Relaxed structures from a DFT study of an adlayer of Me-amd on Al/Sc-terminated Al3Sc(111)

They can include metastable forms and reference structures, such as a clean host or a free molecule. Learned potentials proposed many of the starting structures, and made any amorphous part.

A slab (Al84C28H63N14Sc28), relaxed in rev-vdW-DF2 with the first 56 atoms held:
217
Lattice="15.3199 0 0 -7.66 13.2674 0 0 0 27.5" pbc="T T F"
Sc 0 0 6
Al 7.66 0 6
Al 2.736 0.948 6
Al 10.396 0.948 6
Sc 5.471 1.895 6
Al 13.131 1.895 6
Al 0.547 2.843 6
Al 8.207 2.843 6
Al 3.283 3.791 6
Sc 10.943 3.791 6
Al -1.641 4.738 6
Al 6.019 4.738 6
Sc 1.094 5.686 6
Al 8.754 5.686 6
Al -3.83 6.634 6
Al 3.83 6.634 6
Al -1.094 7.581 6
Sc 6.566 7.581 6
Al 1.641 8.529 6
Al 9.301 8.529 6
Sc -3.283 9.477 6
Al 4.377 9.477 6
Al -0.547 10.424 6
Al 7.113 10.424 6
Al -5.471 11.372 6
Sc 2.189 11.372 6
Al -2.736 12.32 6
Al 4.924 12.32 6
Al 6.019 0.316 8.364
Al 13.678 0.316 8.364
Al 1.094 1.264 8.364
Sc 8.754 1.264 8.364
Al 3.83 2.211 8.364
Al 11.49 2.211 8.364
Sc -1.094 3.159 8.364
Al 6.566 3.159 8.364
Al 1.641 4.107 8.364
Al 9.301 4.107 8.364
Sc 4.377 5.054 8.364
Al 12.037 5.054 8.364
Al -0.547 6.002 8.364
Al 7.113 6.002 8.364
Al 2.189 6.95 8.364
Sc 9.848 6.95 8.364
Al -2.736 7.897 8.364
Al 4.924 7.897 8.364
Sc 0 8.845 8.364
Al 7.66 8.845 8.364
Al -4.924 9.793 8.364
Al 2.736 9.793 8.364
Al -2.189 10.74 8.364
Sc 5.471 10.74 8.364
Al 0.547 11.688 8.364
Al 8.207 11.688 8.364
Sc -4.377 12.636 8.364
Al 3.283 12.636 8.364
Al -0.578 1.598 10.697
Al 9.81 2.499 10.709
Al 4.943 3.421 10.722
Al 12.574 3.47 10.663
Al -0.008 4.398 10.72
Al 10.367 5.416 10.706
Sc 3.285 8.183 10.735
Al -1.62 9.177 10.732
Al 1.084 10.123 10.729
Al -3.825 11.028 10.729
Al 6.542 11.975 10.7
Al -5.974 12.917 10.707
Al 1.671 12.954 10.721
Al 4.357 0.593 10.786
Al 7.125 1.599 10.752
Sc 2.19 2.474 10.775
Sc 7.637 4.454 10.78
Al 2.764 5.344 10.756
Sc -2.207 6.335 10.848
Al 5.47 6.309 10.764
Al 0.523 7.314 10.824
Al 8.205 7.286 10.768
Al -4.376 8.212 10.797
Al 6.01 9.18 10.755
Al 3.826 11.07 10.758
Sc -1.1 12.022 10.752
Sc 8.791 10.106 10.908
Sc 12.028 0.651 11.198
Sc 10.927 3.772 12.917
Sc 7.642 13.249 12.916
Al 7.829 0.074 13.005
Al 3.44 3.786 12.972
Al -1.702 4.518 12.989
Al 4.338 9.549 13.006
Al -2.9 12.245 13.046
Al 0.449 2.738 13.063
Al 8.234 2.852 13.108
Sc 1.124 5.6 13.078
Al 8.824 5.76 13.083
Al 1.656 8.685 13.089
Al -0.508 10.383 13.068
Al 7.016 10.486 13.081
Sc 5.496 1.774 13.212
Al 3.813 6.584 13.18
Al -1.021 7.601 13.227
Sc 6.498 7.604 13.208
Sc -3.229 9.434 13.19
Sc 2.22 11.467 13.268
Al 2.627 0.899 13.408
Al 11.485 6.595 13.367
Al 6.009 4.713 13.453
Al 9.3 8.504 13.521
Al -5.532 11.334 13.619
Al 5.007 12.22 13.603
Al 10.374 1.073 13.682
Al 13.176 1.901 13.659
N 2.51 6.448 14.646
N 0.091 6.834 14.611
C 1.436 7.479 14.765
N 3.189 1.667 15.243
N 5.338 0.86 15.285
H 1.641 3.067 15.297
N -3.591 6.573 15.321
N -3.011 8.806 15.349
H 10.651 4.789 15.431
N 6.292 5.02 15.412
N 5.976 7.315 15.361
H 5.635 9.382 15.398
H -0.435 13.254 15.399
H -1.368 5.636 15.521
N 9.108 8.666 15.51
H -2.675 10.861 15.51
N 2.602 11.595 15.49
N 10.636 1.599 15.608
H 8.563 1.717 15.64
N 12.935 2.002 15.629
H 6.775 3.005 15.591
H 8.819 6.594 15.6
N -5.849 10.97 15.573
H 0.541 11.239 15.593
N 4.869 12.044 15.55
H 6.886 12.556 15.622
H -0.452 2.738 15.679
H 3.679 5.028 15.656
C -0.342 5.973 15.713
H 0.276 5.059 15.808
H -5.707 13.03 15.777
C 4.245 1.228 15.948
C 2.965 5.833 15.896
C 2.183 2.408 15.995
C 11.421 5.333 16.017
C -3.164 7.653 15.998
C 1.513 8.302 16.039
C 6.381 0.216 16.063
H 12.296 4.667 16.114
C 6.063 6.178 16.053
C 5.65 8.534 16.099
H 2.43 8.911 16.052
H 0.646 8.974 16.064
C -2.588 9.959 16.137
C 6.504 3.844 16.244
C 9.261 9.803 16.198
C 3.725 11.762 16.189
C 9.397 1.804 16.347
C 11.771 1.875 16.27
C 8.933 7.444 16.289
C 1.372 11.491 16.27
C 6.102 12.195 16.307
C -1.23 2.447 16.395
C -5.727 12.145 16.423
H 1.441 1.744 16.474
H 2.146 5.392 16.488
H 3.477 6.564 16.545
H -1.531 9.891 16.463
H -1.606 12.528 16.514
H 4.652 8.492 16.575
H -0.319 6.493 16.689
H 6.465 11.237 16.726
H 9.342 2.812 16.796
H 2.634 3.055 16.765
H 5.593 3.553 16.799
H 1.12 12.442 16.768
H 6.758 0.86 16.879
H 9.797 7.237 16.937
H 8.037 7.487 16.922
H 6.398 8.771 16.88
H -0.808 1.653 17.04
H -1.448 3.325 17.029
H 7.321 3.986 16.974
H 10.983 5.49 17.018
H 1.493 7.689 16.961
H -3.219 10.116 17.033
H 1.411 10.71 17.047
H -4.793 12.134 17.013
H 9.238 1.061 17.149
H -6.57 12.258 17.128
H 6.016 12.929 17.126
C 4.194 1.13 17.459
C -2.832 7.563 17.472
C 5.913 6.14 17.56
H -1.893 8.097 17.679
C 9.174 9.812 17.712
C 3.699 11.607 17.694
H 4.598 0.162 17.787
C 11.728 2.085 17.769
H -2.712 6.528 17.808
H 3.177 1.226 17.852
H 4.821 1.906 17.932
H 5.177 5.378 17.857
H 11.586 3.151 18.019
H 6.866 5.859 18.037
H 5.596 7.1 17.976
H 8.254 10.325 18.041
H 3.357 10.594 17.961
H -3.612 8.039 18.091
H 9.168 8.81 18.146
H -5.305 10.37 18.15
H 10.906 1.529 18.232
H 12.665 1.763 18.239
H 4.676 11.766 18.157
H 2.983 12.309 18.151

A slab (Al84C28H63N14Sc28), relaxed in rev-vdW-DF2 with the first 56 atoms held:
217
Lattice="15.3199 0 0 -7.66 13.2674 0 0 0 27.5" pbc="T T F"
Sc 0 0 6
Al 7.66 0 6
Al 2.736 0.948 6
Al 10.396 0.948 6
Sc 5.471 1.895 6
Al 13.131 1.895 6
Al 0.547 2.843 6
Al 8.207 2.843 6
Al 3.283 3.791 6
Sc 10.943 3.791 6
Al -1.641 4.738 6
Al 6.019 4.738 6
Sc 1.094 5.686 6
Al 8.754 5.686 6
Al -3.83 6.634 6
Al 3.83 6.634 6
Al -1.094 7.581 6
Sc 6.566 7.581 6
Al 1.641 8.529 6
Al 9.301 8.529 6
Sc -3.283 9.477 6
Al 4.377 9.477 6
Al -0.547 10.424 6
Al 7.113 10.424 6
Al -5.471 11.372 6
Sc 2.189 11.372 6
Al -2.736 12.32 6
Al 4.924 12.32 6
Al 6.019 0.316 8.364
Al 13.678 0.316 8.364
Al 1.094 1.264 8.364
Sc 8.754 1.264 8.364
Al 3.83 2.211 8.364
Al 11.49 2.211 8.364
Sc -1.094 3.159 8.364
Al 6.566 3.159 8.364
Al 1.641 4.107 8.364
Al 9.301 4.107 8.364
Sc 4.377 5.054 8.364
Al 12.037 5.054 8.364
Al -0.547 6.002 8.364
Al 7.113 6.002 8.364
Al 2.189 6.95 8.364
Sc 9.848 6.95 8.364
Al -2.736 7.897 8.364
Al 4.924 7.897 8.364
Sc 0 8.845 8.364
Al 7.66 8.845 8.364
Al -4.924 9.793 8.364
Al 2.736 9.793 8.364
Al -2.189 10.74 8.364
Sc 5.471 10.74 8.364
Al 0.547 11.688 8.364
Al 8.207 11.688 8.364
Sc -4.377 12.636 8.364
Al 3.283 12.636 8.364
Al 4.351 0.666 10.724
Al -0.541 1.59 10.657
Al 7.101 1.57 10.732
Al 12.616 3.485 10.714
Al 0.007 4.381 10.7
Sc 7.695 4.433 10.746
Al 2.786 5.328 10.682
Sc -2.126 6.339 10.744
Al 0.57 7.313 10.703
Al -4.346 8.251 10.743
Al 1.11 10.105 10.722
Sc -1.123 12.009 10.736
Al 6.544 11.995 10.687
Al -5.981 12.941 10.693
Al 1.617 12.955 10.741
Sc 12.033 0.618 10.84
Al 9.818 2.474 10.826
Al 4.917 3.47 10.768
Al 10.414 5.419 10.778
Al 5.509 6.311 10.784
Al 8.187 7.282 10.821
Sc 3.306 8.214 10.767
Al -1.607 9.175 10.754
Sc 8.724 10.086 10.849
Al -3.871 11.072 10.752
Al 3.807 11.076 10.759
Al 6.006 9.168 10.918
Sc 2.173 2.502 11.291
Sc 0.031 0.035 12.897
Sc 1.138 5.654 12.906
Al 13.35 1.95 13.01
Al 5.985 4.691 13.042
Al 3.802 6.482 12.999
Al -3.768 6.778 12.991
Al -0.463 10.376 12.997
Al -2.884 12.453 13.008
Al 7.673 0.047 13.085
Al 8.064 2.779 13.109
Sc 11.031 3.834 13.078
Al -1.507 4.713 13.088
Al 1.597 8.514 13.117
Al -5.476 11.41 13.127
Al 10.335 0.978 13.21
Al 8.805 5.674 13.209
Sc -3.179 9.564 13.191
Al 4.34 9.568 13.208
Al 7.009 10.578 13.238
Sc 2.165 11.401 13.204
Sc 5.371 1.885 13.275
Al -0.994 7.54 13.361
Sc 6.528 7.583 13.454
Al 9.423 8.377 13.516
Al 4.941 12.393 13.534
Al 2.637 0.876 13.749
Al 0.508 2.882 13.73
Al 3.342 3.913 13.703
N 10.457 2.335 14.611
N 9.596 4.615 14.627
C 9.229 3.175 14.777
N 4.9 8.908 15.063
H 3.171 7.716 15.176
N 6.923 10.04 15.17
N -1.141 7.652 15.329
N -2.142 9.743 15.261
H -2.578 11.787 15.321
H 11.614 4.695 15.398
H -0.078 5.865 15.429
H 8.927 10.595 15.372
H 0.541 10.871 15.43
N 2.509 11.573 15.413
H 12.244 1.749 15.51
N 5.111 2.089 15.521
H 10.683 6.19 15.499
N 7.253 6.941 15.484
N 9.264 8.09 15.513
N 4.659 12.443 15.516
H 6.566 0.579 15.557
N 3.587 3.831 15.645
C 10.588 5.102 15.587
H 5.409 5.949 15.578
H 14.16 0.139 15.688
N 2.057 0.837 15.677
N 0.485 2.566 15.692
H -1.187 3.812 15.741
H -4.583 12.298 15.728
C 11.235 2.058 15.817
H 2.358 5.504 15.773
C 3.797 8.329 15.843
H -4.497 9.439 15.751
C 5.879 9.504 15.791
C -1.578 8.745 15.958
C 8.002 10.62 15.964
C -2.346 10.972 16.022
C 8.521 2.871 16.087
H 7.501 3.279 16.076
C -0.455 6.639 16.117
C 8.358 7.31 16.128
C 1.307 11.2 16.149
C 3.54 12.015 16.13
H 8.451 1.781 16.207
C 6.323 6.06 16.181
H 7.806 11.676 16.188
C 5.884 1.09 16.257
C 1.204 1.64 16.332
C 4.383 2.935 16.251
H 6.731 5.043 16.319
C -4.955 8.61 16.308
H 3.147 9.112 16.268
C 5.709 13.014 16.348
H 10.792 1.249 16.423
C -5.018 13.01 16.441
H 11.349 2.934 16.473
C -0.546 3.268 16.451
C 2.857 4.798 16.454
H -4.151 7.868 16.485
H 10.329 4.842 16.63
H -1.45 11.282 16.587
H 5.246 0.314 16.708
H 0.403 7.046 16.685
H 4.153 7.673 16.651
H -3.191 10.901 16.734
H 0.884 12.047 16.725
H -1.134 6.127 16.824
H 1.473 10.355 16.848
H 8.193 10.074 16.898
H 13.013 0.589 16.967
H -1.193 2.58 17.021
H 9.05 3.268 16.975
H 6.164 12.281 17.033
H -5.76 12.462 17.045
H 3.442 0.078 17.123
H 6.5 1.524 17.06
H 2.074 4.329 17.078
H 3.517 5.391 17.113
H -0.125 4.008 17.157
H 6.029 6.445 17.177
H 10.039 9.004 17.288
C 5.777 9.513 17.297
C 8.6 6.837 17.547
C -1.403 8.844 17.459
H 4.742 9.666 17.621
C 3.416 12.076 17.64
H 8.263 5.799 17.668
H 6.106 8.545 17.708
H -0.393 9.212 17.713
H 6.395 10.294 17.75
C 1.03 1.47 17.828
C 4.47 2.907 17.763
H 9.657 6.885 17.824
H -1.516 7.86 17.93
H -2.128 9.526 17.914
H 2.72 12.882 17.93
H 2.991 11.143 18.037
H 0.244 0.728 18.055
H 4.492 1.876 18.143
H 5.406 3.388 18.099
H 4.369 12.259 18.145
H 3.635 3.429 18.24
H 1.954 1.124 18.303
H 0.733 2.412 18.304
H 8.037 7.448 18.274

A slab (Al84C32H72N16Sc28), relaxed in rev-vdW-DF2 with the first 56 atoms held:
232
Lattice="15.3199 0 0 -7.66 13.2674 0 0 0 27.5" pbc="T T F"
Sc 0 0 6
Al 7.66 0 6
Al 2.736 0.948 6
Al 10.396 0.948 6
Sc 5.471 1.895 6
Al 13.131 1.895 6
Al 0.547 2.843 6
Al 8.207 2.843 6
Al 3.283 3.791 6
Sc 10.943 3.791 6
Al -1.641 4.738 6
Al 6.019 4.738 6
Sc 1.094 5.686 6
Al 8.754 5.686 6
Al -3.83 6.634 6
Al 3.83 6.634 6
Al -1.094 7.581 6
Sc 6.566 7.581 6
Al 1.641 8.529 6
Al 9.301 8.529 6
Sc -3.283 9.477 6
Al 4.377 9.477 6
Al -0.547 10.424 6
Al 7.113 10.424 6
Al -5.471 11.372 6
Sc 2.189 11.372 6
Al -2.736 12.32 6
Al 4.924 12.32 6
Al 6.019 0.316 8.364
Al 13.678 0.316 8.364
Al 1.094 1.264 8.364
Sc 8.754 1.264 8.364
Al 3.83 2.211 8.364
Al 11.49 2.211 8.364
Sc -1.094 3.159 8.364
Al 6.566 3.159 8.364
Al 1.641 4.107 8.364
Al 9.301 4.107 8.364
Sc 4.377 5.054 8.364
Al 12.037 5.054 8.364
Al -0.547 6.002 8.364
Al 7.113 6.002 8.364
Al 2.189 6.95 8.364
Sc 9.848 6.95 8.364
Al -2.736 7.897 8.364
Al 4.924 7.897 8.364
Sc 0 8.845 8.364
Al 7.66 8.845 8.364
Al -4.924 9.793 8.364
Al 2.736 9.793 8.364
Al -2.189 10.74 8.364
Sc 5.471 10.74 8.364
Al 0.547 11.688 8.364
Al 8.207 11.688 8.364
Sc -4.377 12.636 8.364
Al 3.283 12.636 8.364
Al 4.369 0.622 10.725
Al -0.591 1.607 10.713
Al 7.087 1.576 10.737
Sc 2.168 2.512 10.656
Al 4.935 3.463 10.717
Al -0.059 4.417 10.672
Sc 7.691 4.414 10.729
Al 2.788 5.342 10.668
Al 0.538 7.298 10.684
Al -4.396 8.185 10.703
Al -1.624 9.155 10.659
Al 1.084 10.081 10.703
Al 3.815 11.034 10.749
Al -3.847 11.089 10.703
Al -6.031 12.96 10.718
Al 1.612 12.952 10.713
Al 12.553 3.495 10.77
Al 10.429 5.359 10.797
Al 5.523 6.304 10.819
Al 8.223 7.264 10.801
Sc 3.306 8.17 10.814
Sc -1.122 12.005 10.781
Al 6.569 12.022 10.751
Sc 12 0.597 10.901
Al 9.838 2.509 10.893
Al 6.027 9.157 10.937
Sc 8.759 10.151 10.885
Sc -2.176 6.361 11.236
Al 2.758 0.893 12.939
Sc 1.105 5.688 12.863
Sc -3.252 9.44 12.923
Al 7.686 0.104 13.003
Al 13.251 2.012 13.014
Al 0.556 2.974 12.967
Al 3.235 3.782 12.974
Al 5.965 4.625 13.015
Al -0.582 10.243 12.969
Sc 0.064 0.083 13.131
Al 8.902 5.729 13.085
Al 9.446 8.439 13.051
Al 1.581 8.487 13.057
Sc 2.133 11.4 13.101
Sc 5.369 1.821 13.181
Al 4.299 9.521 13.202
Al 10.306 0.968 13.268
Al 8.115 2.834 13.27
Al 3.85 6.388 13.335
Al 7.027 10.483 13.258
Sc 11.002 3.828 13.472
Sc 6.583 7.518 13.462
Al -5.307 11.489 13.522
Al -2.579 12.14 13.522
Al 4.961 12.266 13.461
Al -1.492 4.656 13.635
Al -3.76 6.744 13.743
Al -0.939 7.595 13.678
N 10.458 1.844 15.14
N 4.551 9.051 15.135
N 6.837 9.392 15.08
H 0.56 11.112 15.109
H 8.898 9.613 15.222
N 2.534 11.739 15.232
N 0.754 0.503 15.262
N 4.793 1.315 15.338
H 12.532 1.583 15.344
H -0.464 2.209 15.274
N 8.265 2.607 15.255
H 1.839 6.038 15.313
N 3.915 6.064 15.307
H 2.635 8.285 15.257
H 4.178 3.313 15.39
N 4.77 12.131 15.448
H 6.456 3.59 15.539
N 6.177 6.434 15.469
N -5.507 11.934 15.485
N -2.17 12.39 15.47
N -1.576 4.616 15.6
N 11.442 4.596 15.595
H 8.212 6.718 15.623
N -3.436 7.557 15.611
H -1.345 10.488 15.606
H 0.474 4.413 15.67
H 9.373 4.611 15.71
N -1.127 7.808 15.656
H 6.817 12.216 15.694
C 9.305 2.04 15.842
H 9.838 7.312 15.77
H 0.926 7.918 15.794
C 5.693 9.21 15.786
H -4.171 10.386 15.792
C 1.242 11.583 15.842
C 0.222 1.675 15.943
C 2.673 5.692 15.949
C 3.365 8.762 15.923
C 8.028 9.587 15.893
C 11.643 1.66 15.986
C 4.126 2.413 16.023
C 5.04 6.031 16.029
C 3.581 11.934 16.021
C -6.166 12.966 16.027
C 5.101 0.249 16.08
C 7.167 2.988 16.122
H 2.559 4.603 16.083
H 0.781 12.551 16.106
H 3.055 2.197 16.192
H 1.026 2.376 16.224
C 12.591 4.678 16.267
C 7.384 6.392 16.266
C -2.31 7.881 16.265
H 2.896 9.674 16.307
C -1.671 11.292 16.283
C 5.916 12.3 16.309
C 10.231 4.629 16.391
C -0.342 4.663 16.359
C 10.657 7.708 16.374
C 0.062 8.139 16.424
H 7.992 10.544 16.432
C -4.762 11.092 16.395
H 6.635 2.118 16.518
H 11.599 0.759 16.597
H 7.641 5.385 16.616
H -4.896 8.751 16.597
H 8.191 8.776 16.613
H 11.784 2.518 16.655
H 0.116 9.207 16.694
H 1.245 10.925 16.731
H 13.59 0.03 16.79
H -0.142 5.661 16.778
H 3.559 8.076 16.758
H -0.344 1.438 16.864
H 2.528 6.18 16.933
H -2.432 10.858 16.945
H -0.832 11.591 16.927
H 4.584 2.664 16.997
H 7.526 3.586 16.978
H 10.128 5.521 17.017
H -4.069 11.666 17.015
H 10.166 3.768 17.074
H -5.411 10.523 17.085
H 5.972 11.552 17.112
H -0.324 3.934 17.187
H 7.358 7.049 17.155
C 9.165 1.62 17.291
H 10.685 7.175 17.339
C 5.705 9.135 17.297
H 8.35 0.881 17.375
H 0.157 7.551 17.356
H 4.356 4.638 17.543
C 4.976 5.54 17.462
C 3.414 11.926 17.533
C -6.143 13.202 17.528
C 5.043 0.321 17.597
H 5.641 8.087 17.623
H 10.078 1.186 17.698
C -2.404 8.338 17.709
H 4.835 9.648 17.72
H 6.605 9.566 17.74
H 1.808 0.967 17.769
C -2.695 4.79 17.777
H -3.241 9.033 17.849
H 2.478 12.413 17.823
H 4.097 0.754 17.942
H 8.878 2.461 17.938
H 5.967 5.314 17.871
H 3.353 10.898 17.927
H -7.16 13.067 17.934
H 5.846 0.972 17.986
H -1.491 8.835 18.048
H 4.24 12.427 18.049
H -1.851 5.402 18.116
H 4.507 6.295 18.116
H -5.481 12.525 18.07
H -2.494 12.611 18.072
H 12.758 3.789 18.227
H 11.701 5.208 18.189
H -2.591 7.483 18.379

A slab (Al84C32H72N16Sc28), relaxed in rev-vdW-DF2 with the first 56 atoms held:
232
Lattice="15.3199 0 0 -7.66 13.2674 0 0 0 27.5" pbc="T T F"
Sc 0 0 6
Al 7.66 0 6
Al 2.736 0.948 6
Al 10.396 0.948 6
Sc 5.471 1.895 6
Al 13.131 1.895 6
Al 0.547 2.843 6
Al 8.207 2.843 6
Al 3.283 3.791 6
Sc 10.943 3.791 6
Al -1.641 4.738 6
Al 6.019 4.738 6
Sc 1.094 5.686 6
Al 8.754 5.686 6
Al -3.83 6.634 6
Al 3.83 6.634 6
Al -1.094 7.581 6
Sc 6.566 7.581 6
Al 1.641 8.529 6
Al 9.301 8.529 6
Sc -3.283 9.477 6
Al 4.377 9.477 6
Al -0.547 10.424 6
Al 7.113 10.424 6
Al -5.471 11.372 6
Sc 2.189 11.372 6
Al -2.736 12.32 6
Al 4.924 12.32 6
Al 6.019 0.316 8.364
Al 13.678 0.316 8.364
Al 1.094 1.264 8.364
Sc 8.754 1.264 8.364
Al 3.83 2.211 8.364
Al 11.49 2.211 8.364
Sc -1.094 3.159 8.364
Al 6.566 3.159 8.364
Al 1.641 4.107 8.364
Al 9.301 4.107 8.364
Sc 4.377 5.054 8.364
Al 12.037 5.054 8.364
Al -0.547 6.002 8.364
Al 7.113 6.002 8.364
Al 2.189 6.95 8.364
Sc 9.848 6.95 8.364
Al -2.736 7.897 8.364
Al 4.924 7.897 8.364
Sc 0 8.845 8.364
Al 7.66 8.845 8.364
Al -4.924 9.793 8.364
Al 2.736 9.793 8.364
Al -2.189 10.74 8.364
Sc 5.471 10.74 8.364
Al 0.547 11.688 8.364
Al 8.207 11.688 8.364
Sc -4.377 12.636 8.364
Al 3.283 12.636 8.364
Sc 7.652 4.469 10.647
Al -0.564 1.503 10.745
Al 7.147 1.617 10.726
Sc 2.179 2.482 10.746
Al 4.915 3.459 10.686
Al -0.014 4.357 10.685
Al 2.763 5.351 10.681
Al 10.427 5.351 10.73
Al 5.437 6.32 10.722
Al 0.561 7.283 10.669
Al 8.214 7.291 10.705
Al -4.376 8.2 10.728
Al -1.608 9.176 10.732
Al -3.798 11.027 10.709
Al 1.641 12.964 10.72
Al 4.369 0.622 10.786
Al 9.861 2.534 10.832
Al 12.576 3.422 10.81
Sc -2.166 6.287 10.767
Al 5.99 9.122 10.756
Al 1.081 10.093 10.758
Al 3.826 11.018 10.828
Sc -1.102 12.046 10.804
Al 6.544 11.955 10.767
Al -5.98 12.922 10.759
Sc 8.764 10.107 10.913
Sc 12.02 0.581 11.017
Sc 3.258 8.183 11.142
Al 5.935 4.715 12.905
Sc 1.101 5.663 12.896
Al 8.849 5.789 12.91
Al 7.756 0.189 13.02
Al 0.467 2.789 12.974
Al 8.207 2.984 13.032
Al 3.287 3.853 13.015
Al 11.413 6.702 13.009
Al -0.959 7.613 12.974
Al -5.162 11.508 13.046
Sc 5.531 1.964 13.146
Al -1.585 4.666 13.112
Sc 6.494 7.457 13.145
Sc -3.272 9.444 13.143
Al -0.542 10.341 13.051
Al 6.842 10.293 13.107
Sc 2.114 11.445 13.195
Sc -7.565 13.133 13.167
Al 2.803 1.102 13.391
Al 10.34 1.051 13.387
Al 13.27 1.84 13.406
Sc 10.976 3.877 13.376
Al 9.242 8.537 13.54
Al 3.754 6.428 13.641
Al 4.899 12.239 13.637
Al -2.629 12.36 13.648
Al 1.559 8.508 13.696
Al 4.263 9.408 13.688
N -1.405 5.101 15.024
H 0.544 4.386 15.113
H 0.402 6.182 15.143
N 6.364 6.407 15.24
N -6.704 12.813 15.234
N 2.257 1.431 15.311
H 8.517 1.666 15.344
N 10.598 1.919 15.252
H 7.746 4.828 15.255
N 11.66 4.962 15.313
H 8.455 6.444 15.33
N -3.607 8.915 15.329
H 7.833 10.879 15.317
H 0.172 11.408 15.316
N 5.694 1.736 15.372
N 12.929 2.098 15.373
H 3.266 3.249 15.416
H 5.697 3.816 15.401
N 2.224 11.831 15.402
H -0.34 2.411 15.54
C -0.059 5.232 15.508
N 9.443 8.647 15.528
H -1.604 9.492 15.46
N 4.095 6.169 15.583
H -1.909 7.754 15.55
N 4.482 12.318 15.591
N -2.435 12.741 15.589
H 9.645 4.694 15.686
C 7.621 5.838 15.691
N 1.809 8.572 15.685
N 4.043 9.197 15.667
C -2.467 5.279 15.812
H 2.196 5.429 15.833
H -0.158 8.017 15.778
H 7.41 8.408 15.821
H 5.976 9.925 15.834
C -2.288 8.736 15.877
C 8.47 11.542 15.918
H 6.425 12.983 15.882
C 1.597 0.476 15.956
C 9.35 1.887 16.027
C 11.738 2.107 15.964
H -5.87 11.047 16.021
H -3.41 10.96 15.989
C 5.596 0.649 16.125
C 2.716 2.57 16.082
C 5.941 2.983 16.076
C 5.333 6.191 16.069
C -4.669 8.767 16.105
C 0.924 11.726 16.056
C -1.217 2.36 16.203
C 10.501 5.195 16.154
H 10.255 6.266 16.231
C 3.276 12.126 16.156
C 2.935 8.883 16.336
H 6.993 3.107 16.389
C 8.303 8.583 16.424
H 9.13 2.85 16.518
H 1.872 3.131 16.519
C 3.029 5.738 16.467
C 0.634 8.279 16.478
C 5.222 9.449 16.47
C -2.824 11.707 16.534
C 5.583 12.624 16.483
H 0.573 12.686 16.473
H 0.048 5.222 16.604
H 9.364 1.101 16.798
H -1.289 3.306 16.755
H 7.723 5.731 16.785
H 14.288 1.562 16.937
H 3.401 2.283 16.898
H 5.652 8.516 16.868
H 0.913 10.973 16.863
H 8.013 11.627 16.917
H 5.307 3.087 16.975
H -2.21 8.787 16.975
H 8.149 9.507 17.004
H -1.96 11.195 17
H 3.322 4.871 17.08
H 2.669 6.523 17.148
H 0.284 9.133 17.086
H 5.929 11.751 17.058
H 12.991 0.132 17.217
H 10.6 4.786 17.175
C -2.313 5.828 17.218
H 0.771 7.416 17.157
H 8.384 7.762 17.158
H -1.415 6.445 17.316
H 5.023 10.111 17.325
H -3.456 12.099 17.35
C 1.574 0.421 17.471
C 11.689 2.394 17.45
H -3.177 6.444 17.491
C 5.905 0.715 17.61
H 12.077 3.402 17.637
C 5.548 5.98 17.561
C -4.611 8.807 17.62
C 3.15 12.283 17.662
H 0.597 0.079 17.84
H 6.678 1.468 17.814
H 5.734 4.927 17.822
H -5.332 12.977 17.849
H 1.781 1.397 17.919
H 10.686 2.336 17.878
H 6.405 6.565 17.919
C 2.974 8.848 17.853
H 10.855 0.072 17.957
H 12.347 1.714 18.009
H -2.236 5.024 17.968
H -3.611 9.015 18.008
H -5.281 9.601 17.985
H 2.205 11.883 18.042
H -1.398 13.016 17.986
H 4.665 6.301 18.125
H 10.352 7.867 18.072
H 5.016 0.99 18.204
H 3.874 8.329 18.209
H 3.976 11.785 18.188
H 2.103 8.352 18.288
H 3.012 9.862 18.271
